Relaxed structures from a DFT study of these cases:
- tetrakis(dimethylamido)hafnium adsorbed on a full inhibitor layer of bis(dimethylamino)dimethylsilane (bound by SiMe2(NMe2)2 + H* → SiC4H12N* + C2H7N; 3.1 per nm²) on amorphous Ta2O5 with 4.7 OH per nm²
- the reaction O-[C4H12NSi]* + Hf(NMe2)4 → O-Hf(NMe2)3* + [C4H12NSi]NMe2 (Hf(NMe2)4 = tetrakis(dimethylamido)hafnium) at a full inhibitor layer of bis(dimethylamino)dimethylsilane (bound by SiMe2(NMe2)2 + H* → SiC4H12N* + C2H7N; 3.1 per nm²) on amorphous Ta2O5 with 4.7 OH per nm²
- the reaction O-H* + Hf(NMe2)4 → O-Hf(NMe2)3* + HNMe2 (Hf(NMe2)4 = tetrakis(dimethylamido)hafnium) at a full inhibitor layer of bis(dimethylamino)dimethylsilane (bound by SiMe2(NMe2)2 + H* → SiC4H12N* + C2H7N; 3.1 per nm²) on amorphous Ta2O5 with 4.7 OH per nm²
- tetrakis(dimethylamido)hafnium adsorbed on a full inhibitor layer of bis(dimethylamino)dimethylsilane (bound by SiMe2(NMe2)2 + H* → SiC4H12N* + C2H7N; 3.1 per nm²), less one molecule per cell, on amorphous Ta2O5 with 4.7 OH per nm²
- the reaction O-H* + Hf(NMe2)4 → O-Hf(NMe2)3* + HNMe2 (Hf(NMe2)4 = tetrakis(dimethylamido)hafnium) at a full inhibitor layer of bis(dimethylamino)dimethylsilane (bound by SiMe2(NMe2)2 + H* → SiC4H12N* + C2H7N; 3.1 per nm²), less one molecule per cell, on amorphous Ta2O5 with 4.7 OH per nm²
- the reaction Hf(NMe2)4 → HfC8H24N4(H2)* (in which the surface's O-H bond parts, with what it took from the surface in brackets; Hf(NMe2)4 = tetrakis(dimethylamido)hafnium) at a full inhibitor layer of bis(dimethylamino)dimethylsilane (bound by SiMe2(NMe2)2 + H* → SiC4H12N* + C2H7N; 3.1 per nm²), less one molecule per cell, on amorphous Ta2O5 with 4.7 OH per nm²
- the reaction O-[C4H12NSi]* + Hf(NMe2)4 → O-Hf(NMe2)3* + [C4H12NSi]NMe2 (Hf(NMe2)4 = tetrakis(dimethylamido)hafnium) at a full inhibitor layer of bis(dimethylamino)dimethylsilane (bound by SiMe2(NMe2)2 + H* → SiC4H12N* + C2H7N; 3.1 per nm²), less one molecule per cell, on amorphous Ta2O5 with 4.7 OH per nm²

They can include metastable forms and reference structures, such as a clean host or a free molecule. Learned potentials proposed many of the starting structures, and made any amorphous part.

A slab (C20H69HfN7O66Si3Ta24), relaxed in r2SCAN+rVV10 with the first 49 atoms held:
190
Lattice="11.1278 0 0 -0.443 11.4116 0 0 0 32.5" pbc="T T F"
H 3.724 9.519 6
H 2.882 7.387 6.176
O 2.842 9.295 6.318
O 2.924 6.495 6.567
H 0.595 9.244 6.573
H 1.854 0.684 7.546
O 0.745 9.534 7.479
H 6.773 5.905 7.679
O 9.882 7.999 7.74
O 7.698 6.181 7.752
O 4.599 10.291 7.785
O 2.536 0.328 8.125
O 4.84 5.154 8.054
Ta 2.679 9.712 8.248
Ta 3.183 6.081 8.387
O 7.596 0.341 8.471
O 9.711 10.951 8.577
H 5.228 4.593 8.747
O 1.61 5.16 8.701
O 10.525 2.332 8.774
O 10.202 5.142 8.752
Ta 9.133 6.652 8.841
O 3.209 7.957 8.753
Ta 5.841 0.005 9.033
O 1.934 2.64 8.963
Ta 10.502 9.309 9.037
O 4.866 1.625 9.154
Ta 9.224 1.087 9.33
Ta 0.371 3.85 9.551
O 7.918 2.576 9.663
O 1.227 9.525 9.707
Ta 3.028 1.444 9.814
O 8.508 8.423 9.819
O 3.427 10.754 9.916
O -0.254 7.551 10.129
O 3.652 5.793 10.381
O 8.093 5.995 10.474
O 5.946 4.169 10.618
O 5.814 10.594 10.649
Ta 7.89 4.029 10.814
O 9.86 3.814 10.904
O 9.649 0.663 11.041
O 5.704 8.032 10.97
O 10.435 9.963 11.014
O 1.763 1.004 11.234
O 3.557 2.826 11.165
O 1.224 3.877 11.188
Ta 7.494 7.897 11.373
O 2.809 8.551 11.393
Ta 4.333 4.614 11.549
Ta 0.817 8.468 11.535
Ta 4.381 9.503 11.619
Ta 0.213 0.016 12.22
O 1.316 6.758 12.4
O -0.056 2.036 12.529
O 7.746 9.387 12.469
O 3.768 11.18 12.53
O 8.006 3.558 12.602
Ta 1.942 2.704 12.711
O 1.027 10.022 12.689
O 5.394 5.547 12.842
O 10.331 8.084 12.78
Ta 10.054 3.606 12.984
O 2.95 4.59 12.98
O 10.022 5.45 12.954
O 7.755 6.824 12.983
O 4.766 8.926 13.349
O 3.509 2.262 13.732
O 9.7 11.106 13.695
O 1.567 0.867 13.767
O 0.798 3.913 13.821
Ta 1.741 5.871 13.96
Ta 3.406 0.305 14.084
Ta 9.675 6.987 14.104
O 6.701 11.28 14.15
Ta 8.191 10.162 14.187
Ta 6.529 5.932 14.292
O 2.99 7.083 14.54
O 9.445 3.15 14.745
O 8.686 8.457 14.937
O 0.182 6.564 14.972
O 2.85 10.011 14.997
O 8.352 5.639 15.116
O 6.244 4.285 15.218
Ta 4.125 8.592 15.233
O 5.662 7.181 15.251
O 4.738 0.772 15.444
H 3.081 4.03 15.529
Ta 7.963 3.653 15.814
O 2.443 4.714 15.777
O 5.455 9.739 15.935
Ta 6.428 0.181 15.996
O 7.319 1.926 16.015
H -0.096 9.819 16.136
O 8.021 10.737 16.189
H 0.288 0.167 16.268
H 2.732 5.127 16.673
C -0.328 10.645 16.815
H 10.89 2.887 16.92
H 10.395 5.382 17.016
H 5.083 5.93 16.976
O 3.608 8.062 17.014
H 7.218 8.41 16.994
H 4.754 4.235 17.37
Si 9.059 10.583 17.478
O 8.331 4.021 17.585
H 0.397 10.602 17.634
H 3.408 1.581 17.742
H 1.273 3.393 17.652
H 8.23 7.147 17.709
C 4.726 5.26 17.754
O 6.218 0.221 17.912
C 0.257 3.063 17.885
H 0.764 5.642 17.899
C 7.739 8.113 17.9
C 10.839 5.383 18.017
H 0.806 7.956 18.035
H 2.812 11.262 18.016
H 9.144 1.546 18.083
H 9.217 3.951 18.142
N 3.346 5.614 18.132
N 8.684 9.128 18.312
H 0.307 2.115 18.418
Si 3.2 7.368 18.414
C 3.503 0.8 18.501
C 9.256 0.613 18.639
H 5.407 5.314 18.61
H 10.343 6.169 18.593
N 10.678 4.08 18.669
H 6.985 7.956 18.683
H 6.003 3.094 18.936
C 1.493 7.926 18.881
H 2.982 3.728 18.999
Si 5.256 0.722 19.13
H 8.357 0.483 19.237
H 10.101 0.729 19.321
H 2.759 0.993 19.274
C 2.955 4.787 19.276
H 1.601 8.949 19.258
H 7.635 5.49 19.432
H 1.949 5.039 19.615
H 9.792 7.896 19.618
C 9.282 8.868 19.599
C 5.871 2.373 19.742
H 1.049 7.329 19.68
H 5.319 7.377 19.738
C 4.317 7.795 19.828
H 10.033 9.623 19.849
H 4.403 8.884 19.892
H 6.767 10.191 19.854
H 3.648 4.921 20.118
H 6.847 2.262 20.225
H 8.534 8.857 20.409
N 4.908 10.969 20.411
H 5.184 2.805 20.477
C 7.444 5.446 20.505
H 1.491 2.349 20.647
H 0.848 0.705 20.68
Hf 10.319 4.041 20.737
H 6.452 4.997 20.651
H 3.883 7.434 20.767
C 6.2 10.411 20.76
H 7.401 6.475 20.896
C 0.88 1.655 21.24
N 8.466 4.675 21.173
H 3.536 0.153 21.281
H 6.067 9.47 21.308
H 6.799 11.081 21.398
N 10.682 2.188 21.463
C 4.054 11.132 21.568
H 9.751 0.308 21.676
N 0.363 5.378 21.759
H 10.037 6.904 21.76
H 0.576 7.483 21.91
H 3.854 10.158 22.035
H 2.014 4.102 22.075
H 2.402 5.826 22.114
C 9.843 1.27 22.2
H 1.418 1.466 22.182
C -0.117 6.676 22.198
H 4.942 0.37 22.34
H 8.836 1.677 22.313
C 1.636 5.081 22.381
C 8.206 4.534 22.595
H 7.305 3.932 22.785
H 9.044 4.036 23.103
H 8.07 5.511 23.08
H 10.246 1.063 23.202
H -0.219 6.717 23.293
H 1.557 5.077 23.479

A slab (C20H69HfN7O66Si3Ta24), relaxed in r2SCAN+rVV10 with the first 49 atoms held:
190
Lattice="11.1278 0 0 -0.443 11.4116 0 0 0 32.5" pbc="T T F"
H 3.724 9.519 6
H 2.882 7.387 6.176
O 2.842 9.295 6.318
O 2.924 6.495 6.567
H 0.595 9.244 6.573
H 1.854 0.684 7.546
O 0.745 9.534 7.479
H 6.773 5.905 7.679
O 9.882 7.999 7.74
O 7.698 6.181 7.752
O 4.599 10.291 7.785
O 2.536 0.328 8.125
O 4.84 5.154 8.054
Ta 2.679 9.712 8.248
Ta 3.183 6.081 8.387
O 7.596 0.341 8.471
O 9.711 10.951 8.577
H 5.228 4.593 8.747
O 1.61 5.16 8.701
O 10.525 2.332 8.774
O 10.202 5.142 8.752
Ta 9.133 6.652 8.841
O 3.209 7.957 8.753
Ta 5.841 0.005 9.033
O 1.934 2.64 8.963
Ta 10.502 9.309 9.037
O 4.866 1.625 9.154
Ta 9.224 1.087 9.33
Ta 0.371 3.85 9.551
O 7.918 2.576 9.663
O 1.227 9.525 9.707
Ta 3.028 1.444 9.814
O 8.508 8.423 9.819
O 3.427 10.754 9.916
O -0.254 7.551 10.129
O 3.652 5.793 10.381
O 8.093 5.995 10.474
O 5.946 4.169 10.618
O 5.814 10.594 10.649
Ta 7.89 4.029 10.814
O 9.86 3.814 10.904
O 9.649 0.663 11.041
O 5.704 8.032 10.97
O 10.435 9.963 11.014
O 1.763 1.004 11.234
O 3.557 2.826 11.165
O 1.224 3.877 11.188
Ta 7.494 7.897 11.373
O 2.809 8.551 11.393
Ta 4.335 4.617 11.548
Ta 0.816 8.458 11.536
Ta 4.38 9.508 11.624
Ta 0.23 0.006 12.218
O 1.293 6.744 12.384
O -0.046 2.028 12.548
O 7.733 9.392 12.471
O 3.799 11.214 12.533
O 8.006 3.529 12.589
Ta 1.943 2.713 12.712
O 1.017 10.002 12.697
O 10.311 8.078 12.78
O 2.931 4.608 12.943
O 5.382 5.551 12.853
Ta 10.051 3.599 12.977
O 9.977 5.442 12.967
O 7.727 6.827 12.995
O 4.765 8.944 13.354
O 9.715 11.103 13.693
O 1.626 0.869 13.752
O 3.519 2.33 13.769
O 0.792 3.92 13.817
Ta 1.749 5.88 13.957
Ta 3.483 0.371 14.098
Ta 9.663 6.987 14.109
Ta 8.2 10.17 14.182
O 6.742 11.33 14.2
Ta 6.507 5.945 14.308
O 2.952 7.154 14.495
O 9.418 3.15 14.734
O 8.664 8.456 14.938
O 0.172 6.544 14.965
O 2.879 10.081 14.997
O 6.264 4.234 15.156
O 8.323 5.664 15.151
Ta 4.099 8.621 15.243
O 5.602 7.162 15.279
H 3.128 3.956 15.354
O 4.824 0.814 15.467
O 2.625 4.728 15.655
Ta 7.961 3.655 15.818
O 5.456 9.746 15.961
H -0.013 11.155 15.98
Ta 6.48 0.166 16.071
H -0.106 9.396 16.094
O 7.372 1.959 16.212
O 8.072 10.732 16.198
H 3.083 5.129 16.51
C -0.239 10.323 16.655
O 3.458 8.091 16.976
H 7.192 8.512 17.087
H 0.716 6.474 17.415
H 0.524 10.339 17.441
Si 9.198 10.542 17.413
H 5.395 4.572 17.544
H 5.491 6.339 17.5
O 8.407 4.218 17.578
H 8.662 5.135 17.734
H 3.452 1.253 17.844
H 10.112 1.513 17.792
N 3.581 5.56 17.941
H 8.105 7.242 17.918
O 6.255 0.179 17.969
C 5.046 5.492 18.021
C 7.672 8.254 18.027
Si 2.945 7.192 18.227
H 0.653 8.049 18.197
C 1.096 7.053 18.262
C 9.689 0.707 18.399
H 3.365 3.519 18.386
N 8.683 9.218 18.386
H 1.901 4.481 18.628
H 2.778 11.095 18.605
H 8.691 1.014 18.715
C 2.985 4.482 18.738
C 3.572 0.704 18.783
H 6.895 8.191 18.803
H 6.126 3.021 18.952
H 5.391 5.487 19.062
H 0.747 6.594 19.192
H 10.316 0.61 19.289
Si 5.371 0.659 19.267
H 2.923 1.17 19.528
H 9.517 3.279 19.643
H 9.802 7.874 19.573
H 4.563 8.452 19.601
C 9.367 8.883 19.615
C 6.032 2.326 19.789
H 3.236 4.567 19.804
C 3.648 7.889 19.801
H 10.181 9.584 19.82
H 7.103 10.479 19.945
H 0.128 3.291 19.993
H 10.317 4.79 20.087
H 7.031 2.214 20.223
C 10.283 3.711 20.297
H 2.944 8.583 20.267
H 5.397 2.792 20.548
H 7.554 5.102 20.492
H 3.871 7.111 20.537
H 8.688 8.899 20.48
N 5.13 10.895 20.508
H 6.96 6.773 20.589
C 6.456 10.412 20.822
H 6.41 9.357 21.123
C 7.143 5.856 21.17
H 1.993 6.007 21.331
H 0.669 8.119 21.323
H 3.221 11.123 21.351
H 9.233 1.521 21.471
H 6.159 5.49 21.51
C 4.23 10.823 21.638
N 10.009 3.475 21.703
H 6.928 10.966 21.651
H 10.967 1.593 21.806
C 10.001 2.071 22.035
H 4.176 9.795 22.016
C 1.567 5.803 22.325
N 8.036 6.096 22.278
C 0.287 7.828 22.314
H 1.523 4.715 22.447
H 10.413 8.253 22.418
H 4.993 0.051 22.477
N 0.252 6.392 22.475
H 7.414 8.078 22.717
Hf 9.777 5.168 22.789
H 9.804 1.935 23.1
H 2.279 6.195 23.068
H 0.939 8.305 23.062
C 7.514 7.091 23.193
H 6.52 6.812 23.578
H 8.176 7.21 24.058
H 7.765 3.937 24.446
N 9.715 4.665 24.757
C 8.498 4.053 25.252
H 0.462 5.333 25.404
H 8.685 3.054 25.673
C 10.692 4.859 25.804
H 8.026 4.658 26.041
H -0.141 3.905 26.265
H 10.303 5.5 26.61

A slab (C20H69HfN7O66Si3Ta24), relaxed in r2SCAN+rVV10 with the first 49 atoms held:
190
Lattice="11.1278 0 0 -0.443 11.4116 0 0 0 32.5" pbc="T T F"
H 3.724 9.519 6
H 2.882 7.387 6.176
O 2.842 9.295 6.318
O 2.924 6.495 6.567
H 0.595 9.244 6.573
H 1.854 0.684 7.546
O 0.745 9.534 7.479
H 6.773 5.905 7.679
O 9.882 7.999 7.74
O 7.698 6.181 7.752
O 4.599 10.291 7.785
O 2.536 0.328 8.125
O 4.84 5.154 8.054
Ta 2.679 9.712 8.248
Ta 3.183 6.081 8.387
O 7.596 0.341 8.471
O 9.711 10.951 8.577
H 5.228 4.593 8.747
O 1.61 5.16 8.701
O 10.525 2.332 8.774
O 10.202 5.142 8.752
Ta 9.133 6.652 8.841
O 3.209 7.957 8.753
Ta 5.841 0.005 9.033
O 1.934 2.64 8.963
Ta 10.502 9.309 9.037
O 4.866 1.625 9.154
Ta 9.224 1.087 9.33
Ta 0.371 3.85 9.551
O 7.918 2.576 9.663
O 1.227 9.525 9.707
Ta 3.028 1.444 9.814
O 8.508 8.423 9.819
O 3.427 10.754 9.916
O -0.254 7.551 10.129
O 3.652 5.793 10.381
O 8.093 5.995 10.474
O 5.946 4.169 10.618
O 5.814 10.594 10.649
Ta 7.89 4.029 10.814
O 9.86 3.814 10.904
O 9.649 0.663 11.041
O 5.704 8.032 10.97
O 10.435 9.963 11.014
O 1.763 1.004 11.234
O 3.557 2.826 11.165
O 1.224 3.877 11.188
Ta 7.494 7.897 11.373
O 2.809 8.551 11.393
Ta 4.333 4.613 11.55
Ta 0.816 8.47 11.532
Ta 4.383 9.503 11.616
Ta 0.211 0.015 12.222
O 1.302 6.748 12.379
O -0.054 2.037 12.53
O 7.742 9.392 12.466
O 3.772 11.18 12.527
O 8.007 3.555 12.601
Ta 1.943 2.704 12.712
O 1.023 10.02 12.692
O 10.327 8.081 12.771
O 5.397 5.532 12.851
Ta 10.052 3.603 12.984
O 2.948 4.585 12.982
O 10.025 5.446 12.956
O 7.752 6.822 12.981
O 4.784 8.931 13.345
O 3.514 2.259 13.725
O 9.69 11.113 13.694
O 1.568 0.866 13.769
O 0.798 3.911 13.827
Ta 1.732 5.875 13.941
Ta 3.41 0.305 14.081
Ta 9.673 6.988 14.099
Ta 8.178 10.169 14.183
O 6.682 11.278 14.169
Ta 6.533 5.923 14.299
O 3.003 7.079 14.478
O 9.439 3.134 14.742
O 8.682 8.464 14.917
O 0.183 6.574 14.97
O 2.851 10.006 14.982
O 8.359 5.637 15.114
O 6.255 4.279 15.235
Ta 4.121 8.583 15.216
O 5.662 7.17 15.258
O 4.737 0.766 15.446
H 3.091 4.08 15.572
Ta 7.975 3.642 15.829
O 2.431 4.748 15.805
Ta 6.417 0.167 16.027
O 5.434 9.726 15.966
O 7.315 1.923 16.063
H -0.161 9.643 16.235
O 8.007 10.732 16.2
H -0.128 11.405 16.228
H 2.701 5.159 16.685
C -0.355 10.53 16.846
H -0.081 3.132 16.93
H 5.046 5.779 16.942
O 3.533 8.002 16.952
H 7.411 8.186 17.03
H 10.41 5.618 17.283
H 8.963 7.419 17.402
H 4.664 4.126 17.453
Si 9.027 10.608 17.504
H 3.508 1.7 17.648
O 8.397 4.052 17.579
H 0.36 10.512 17.675
H 1.365 3.528 17.842
C 4.721 5.169 17.782
C 8.13 7.998 17.826
O 6.163 0.224 17.935
C 0.33 3.195 17.947
H 9.27 1.602 17.956
H 3.108 0.053 18.113
H 9.265 3.994 18.166
H 0.804 5.742 18.165
C 10.874 5.495 18.268
N 3.404 5.626 18.252
H 0.326 2.195 18.379
Si 3.373 7.394 18.44
H 0.986 8.019 18.382
N 8.55 9.243 18.445
C 3.491 1.006 18.494
C 9.272 0.705 18.575
H 5.481 5.223 18.571
H 7.651 7.367 18.58
N 10.695 4.132 18.776
H 6.293 3.035 18.926
H 10.408 6.224 18.942
H 8.319 0.679 19.101
Si 5.223 0.789 19.147
H 5.739 7.566 19.119
C 1.763 7.996 19.149
H 2.785 1.392 19.23
H 3.039 3.803 19.237
H 10.072 0.809 19.311
C 3.049 4.876 19.456
H 7.61 5.375 19.517
C 4.784 7.89 19.531
H 1.918 9.024 19.491
H 4.813 8.981 19.606
C 5.982 2.383 19.743
H 10.084 8.41 19.679
C 9.184 9.044 19.731
H 2.065 5.166 19.829
H 1.4 7.413 19.997
H 9.487 9.999 20.167
H 6.877 2.187 20.344
H 3.782 5.032 20.263
H 5.279 2.934 20.375
H 8.484 8.569 20.434
H 6.82 10.764 20.392
N 4.746 11.062 20.448
H 4.685 7.474 20.539
C 7.43 5.388 20.593
H 0.764 0.667 20.691
H 1.452 2.293 20.742
Hf 10.316 4.027 20.835
H 6.442 4.941 20.768
H 2.675 11.098 20.767
H 7.38 6.435 20.931
C 5.993 10.721 21.103
C 0.815 1.588 21.294
N 8.464 4.659 21.285
C 3.596 10.85 21.296
N 10.633 2.156 21.527
H 5.954 9.693 21.486
H 3.532 9.796 21.6
H 9.602 0.32 21.68
H 10.106 6.888 21.794
N 0.385 5.32 21.882
H 6.22 11.385 21.954
H 0.642 7.416 22.082
H 4.075 0.042 22.219
H 1.337 1.343 22.231
C 9.755 1.255 22.239
H 2.001 4.015 22.236
H 2.412 5.733 22.324
C -0.091 6.626 22.303
H 8.774 1.711 22.384
C 1.627 4.993 22.548
C 8.207 4.562 22.711
H 7.309 3.965 22.921
H 10.16 0.986 23.226
H 9.048 4.083 23.232
H 8.068 5.554 23.166
H 10.849 6.658 23.388
H 1.508 4.97 23.643

A slab (C12H45N3O66Si3Ta24), relaxed in r2SCAN+rVV10 with the first 49 atoms held:
153
Lattice="11.1278 0 0 -0.443 11.4116 0 0 0 30" pbc="T T F"
H 3.724 9.519 6
H 2.882 7.387 6.176
O 2.842 9.295 6.318
O 2.924 6.495 6.567
H 0.595 9.244 6.573
H 1.854 0.684 7.546
O 0.745 9.534 7.479
H 6.773 5.905 7.679
O 9.882 7.999 7.74
O 7.698 6.181 7.752
O 4.599 10.291 7.785
O 2.536 0.328 8.125
O 4.84 5.154 8.054
Ta 2.679 9.712 8.248
Ta 3.183 6.081 8.387
O 7.596 0.341 8.471
O 9.711 10.951 8.577
H 5.228 4.593 8.747
O 1.61 5.16 8.701
O 10.525 2.332 8.774
O 10.202 5.142 8.752
Ta 9.133 6.652 8.841
O 3.209 7.957 8.753
Ta 5.841 0.005 9.033
O 1.934 2.64 8.963
Ta 10.502 9.309 9.037
O 4.866 1.625 9.154
Ta 9.224 1.087 9.33
Ta 0.371 3.85 9.551
O 7.918 2.576 9.663
O 1.227 9.525 9.707
Ta 3.028 1.444 9.814
O 8.508 8.423 9.819
O 3.427 10.754 9.916
O -0.254 7.551 10.129
O 3.652 5.793 10.381
O 8.093 5.995 10.474
O 5.946 4.169 10.618
O 5.814 10.594 10.649
Ta 7.89 4.029 10.814
O 9.86 3.814 10.904
O 9.649 0.663 11.041
O 5.704 8.032 10.97
O 10.435 9.963 11.014
O 1.763 1.004 11.234
O 3.557 2.826 11.165
O 1.224 3.877 11.188
Ta 7.494 7.897 11.373
O 2.809 8.551 11.393
Ta 4.335 4.615 11.547
Ta 0.816 8.461 11.535
Ta 4.379 9.51 11.625
Ta 0.228 0.009 12.216
O 1.295 6.744 12.378
O -0.049 2.031 12.544
O 7.742 9.394 12.465
O 3.794 11.216 12.526
O 8.004 3.526 12.59
Ta 1.939 2.717 12.711
O 1.016 10.005 12.696
O 10.309 8.078 12.779
O 2.93 4.609 12.94
O 5.38 5.539 12.866
Ta 10.047 3.6 12.981
O 9.968 5.443 12.959
O 7.718 6.832 13
O 4.758 8.95 13.358
O 9.715 11.107 13.691
O 1.617 0.874 13.75
O 3.515 2.331 13.766
O 0.791 3.925 13.816
Ta 1.751 5.882 13.95
Ta 3.472 0.371 14.09
Ta 9.658 6.985 14.106
Ta 8.205 10.164 14.178
O 6.726 11.302 14.181
Ta 6.493 5.952 14.324
O 2.948 7.158 14.499
O 9.427 3.152 14.739
O 0.171 6.541 14.948
O 8.667 8.459 14.941
O 2.87 10.087 14.994
O 8.322 5.657 15.144
O 6.245 4.272 15.218
Ta 4.09 8.627 15.249
H 3.163 3.97 15.348
O 5.594 7.178 15.289
O 4.812 0.817 15.458
O 2.637 4.727 15.651
Ta 7.972 3.678 15.822
Ta 6.475 0.173 16.039
H -0.093 9.59 16.032
O 5.442 9.755 15.976
H 0.001 11.352 16.013
O 7.36 1.972 16.134
O 8.076 10.762 16.185
H 3.082 5.139 16.499
C -0.225 10.486 16.643
O 3.423 8.12 16.979
H 7.239 8.548 17.184
H 0.68 6.333 17.256
H 0.536 10.453 17.431
Si 9.206 10.644 17.402
O 8.442 4.16 17.595
H 5.409 4.705 17.612
H 5.428 6.47 17.598
H 3.402 1.253 17.821
H 10.037 1.642 17.752
O 6.291 0.211 17.948
H 8.274 7.317 17.931
H 0.496 7.958 17.889
N 3.537 5.605 17.96
C 5 5.598 18.091
C 0.977 6.995 18.071
C 7.793 8.295 18.086
Si 2.814 7.209 18.18
H 8.466 3.51 18.305
H 2.873 10.973 18.296
C 9.627 0.835 18.367
H 3.373 3.558 18.411
N 8.766 9.322 18.403
H 1.87 4.472 18.579
C 3.552 0.566 18.659
H 8.604 1.086 18.655
C 2.947 4.511 18.738
H 5.886 3.023 18.931
H 7.068 8.184 18.906
H 0.577 6.593 19.005
H 5.311 5.596 19.144
Si 5.329 0.609 19.213
H 10.235 0.767 19.273
H 2.835 0.833 19.438
H 9.931 8.044 19.608
C 9.504 9.053 19.619
H 10.332 9.757 19.742
C 5.868 2.315 19.762
H 3.148 4.612 19.813
C 3.319 7.939 19.811
H 4.375 8.221 19.818
H 7.083 10.413 19.87
H 2.751 8.851 20.007
H 6.877 2.263 20.182
H 5.215 2.727 20.536
H 8.866 9.131 20.511
N 5.124 10.859 20.461
H 3.131 7.249 20.639
C 6.466 10.409 20.77
H 6.44 9.382 21.157
H 3.25 11.17 21.358
H 6.957 11.032 21.537
C 4.257 10.838 21.619
H 4.175 9.819 22.017
H 5.069 0.069 22.435

A slab (C20H69HfN7O66Si3Ta24), relaxed in r2SCAN+rVV10 with the first 49 atoms held:
190
Lattice="11.1278 0 0 -0.443 11.4116 0 0 0 32.5" pbc="T T F"
H 3.724 9.519 6
H 2.882 7.387 6.176
O 2.842 9.295 6.318
O 2.924 6.495 6.567
H 0.595 9.244 6.573
H 1.854 0.684 7.546
O 0.745 9.534 7.479
H 6.773 5.905 7.679
O 9.882 7.999 7.74
O 7.698 6.181 7.752
O 4.599 10.291 7.785
O 2.536 0.328 8.125
O 4.84 5.154 8.054
Ta 2.679 9.712 8.248
Ta 3.183 6.081 8.387
O 7.596 0.341 8.471
O 9.711 10.951 8.577
H 5.228 4.593 8.747
O 1.61 5.16 8.701
O 10.525 2.332 8.774
O 10.202 5.142 8.752
Ta 9.133 6.652 8.841
O 3.209 7.957 8.753
Ta 5.841 0.005 9.033
O 1.934 2.64 8.963
Ta 10.502 9.309 9.037
O 4.866 1.625 9.154
Ta 9.224 1.087 9.33
Ta 0.371 3.85 9.551
O 7.918 2.576 9.663
O 1.227 9.525 9.707
Ta 3.028 1.444 9.814
O 8.508 8.423 9.819
O 3.427 10.754 9.916
O -0.254 7.551 10.129
O 3.652 5.793 10.381
O 8.093 5.995 10.474
O 5.946 4.169 10.618
O 5.814 10.594 10.649
Ta 7.89 4.029 10.814
O 9.86 3.814 10.904
O 9.649 0.663 11.041
O 5.704 8.032 10.97
O 10.435 9.963 11.014
O 1.763 1.004 11.234
O 3.557 2.826 11.165
O 1.224 3.877 11.188
Ta 7.494 7.897 11.373
O 2.809 8.551 11.393
Ta 4.333 4.602 11.547
Ta 0.814 8.471 11.529
Ta 4.376 9.517 11.61
Ta 0.227 0.025 12.201
O 1.301 6.758 12.382
O 7.733 9.415 12.424
O 3.773 11.213 12.514
O -0.074 2.054 12.564
O 7.988 3.514 12.596
Ta 1.907 2.753 12.725
O 10.289 8.067 12.739
O 1.007 10.012 12.701
O 2.918 4.632 12.94
O 5.399 5.433 12.923
O 9.943 5.432 12.982
O 7.7 6.833 13.013
Ta 9.988 3.59 13.05
O 4.771 8.958 13.336
O 3.501 2.332 13.735
O 9.7 11.121 13.665
O 1.586 0.886 13.756
O 0.781 3.953 13.841
Ta 1.764 5.919 13.956
Ta 3.436 0.376 14.068
Ta 9.64 7.004 14.088
Ta 8.178 10.196 14.124
O 6.719 11.37 14.088
Ta 6.503 5.921 14.366
O 2.927 7.217 14.536
O 9.409 3.213 14.824
O 0.174 6.609 14.919
O 8.667 8.5 14.902
O 2.881 10.102 15
O 8.337 5.683 15.202
Ta 4.143 8.666 15.23
O 5.605 7.191 15.266
O 4.776 0.857 15.43
H 3.406 4.108 15.351
O 6.246 4.347 15.43
O 2.767 4.781 15.629
H -0.075 11.376 15.79
Ta 6.473 0.26 15.931
H -0.1 9.621 15.937
O 5.516 9.797 15.859
Ta 7.985 3.743 16.022
O 7.353 1.989 16.08
H 0.587 2.436 16.081
H 10.825 4.582 16.122
O 8.065 10.805 16.099
H 3.017 5.176 16.544
C -0.239 10.553 16.488
H 0.66 7.538 17.013
O 3.613 8.221 17.036
H 7.424 8.496 17.04
C 0.9 2.518 17.132
H 1.958 2.824 17.117
H 0.977 5.23 17.132
C 0.012 4.723 17.16
H 0.553 10.599 17.241
Si 9.213 10.686 17.276
H 9.712 1.68 17.533
H 5.262 6.404 17.509
H 0.852 1.524 17.574
H 10.433 5.414 17.632
H 3.006 0.495 17.659
H 5.104 4.66 17.696
O 8.315 3.951 17.821
H 8.549 7.374 17.828
O 6.272 0.186 17.863
N 0.071 3.453 17.855
H 3.099 10.255 17.936
C 1.008 7.693 18.035
C 7.953 8.289 17.967
C 4.8 5.621 18.109
N 3.333 5.761 18.079
C 9.515 0.868 18.236
H 4.326 2.632 18.153
Si 2.829 7.448 18.222
H 0.81 8.733 18.302
N 8.768 9.428 18.343
C 3.001 11.235 18.401
H 8.478 0.896 18.564
H 0.421 7.065 18.705
H 7.201 8.082 18.741
H 2.708 3.867 18.808
Si 5.095 0.496 18.946
H 5.874 2.861 18.925
C 4.917 2.344 19.027
H 10.21 0.904 19.081
C 2.695 4.915 19.097
H 5.185 5.684 19.137
H 1.651 5.193 19.228
H 2.299 11.161 19.238
Hf 9.803 3.466 19.346
H 1.4 1.851 19.468
H 7.695 5.682 19.617
C 9.455 9.318 19.608
H 10.095 8.432 19.657
H 6.775 10.144 19.653
H 10.102 10.185 19.775
H 7.424 1.937 19.852
H 4.406 2.727 19.911
C 3.303 8 19.939
H 3.337 9.086 20.025
H 3.205 5.009 20.067
H 8.583 7.081 20.194
H 4.271 7.604 20.249
N 9.633 5.257 20.331
C 8.401 6.023 20.377
C 1.21 1.96 20.534
H 5.573 9.175 20.529
H 8.75 9.266 20.451
C 6.106 10.132 20.515
N 5.213 11.275 20.46
N 8.025 2.348 20.567
H 2.554 7.634 20.649
H 6.739 4.021 20.688
N 0.002 2.711 20.789
H 9.007 0.5 20.903
H 10.852 6.895 20.892
H 1.172 0.948 20.979
H 2.092 2.457 20.975
H 0.426 5.294 21.178
C 10.625 5.863 21.195
C 7.157 3.258 21.338
H 7.917 5.954 21.365
H 6.715 10.168 21.427
H 4.131 0.835 21.531
C 8.417 1.231 21.45
C 4.36 11.389 21.626
H 7.522 0.749 21.843
H 6.338 2.699 21.803
H 3.739 10.495 21.788
H 7.749 3.742 22.114
C -0.106 2.919 22.217
H 10.277 5.915 22.24
H 9.007 1.618 22.272
H 5.401 0.122 22.537
H 10.126 3.489 22.472
H 0.759 3.483 22.603
H 11.001 1.971 22.78
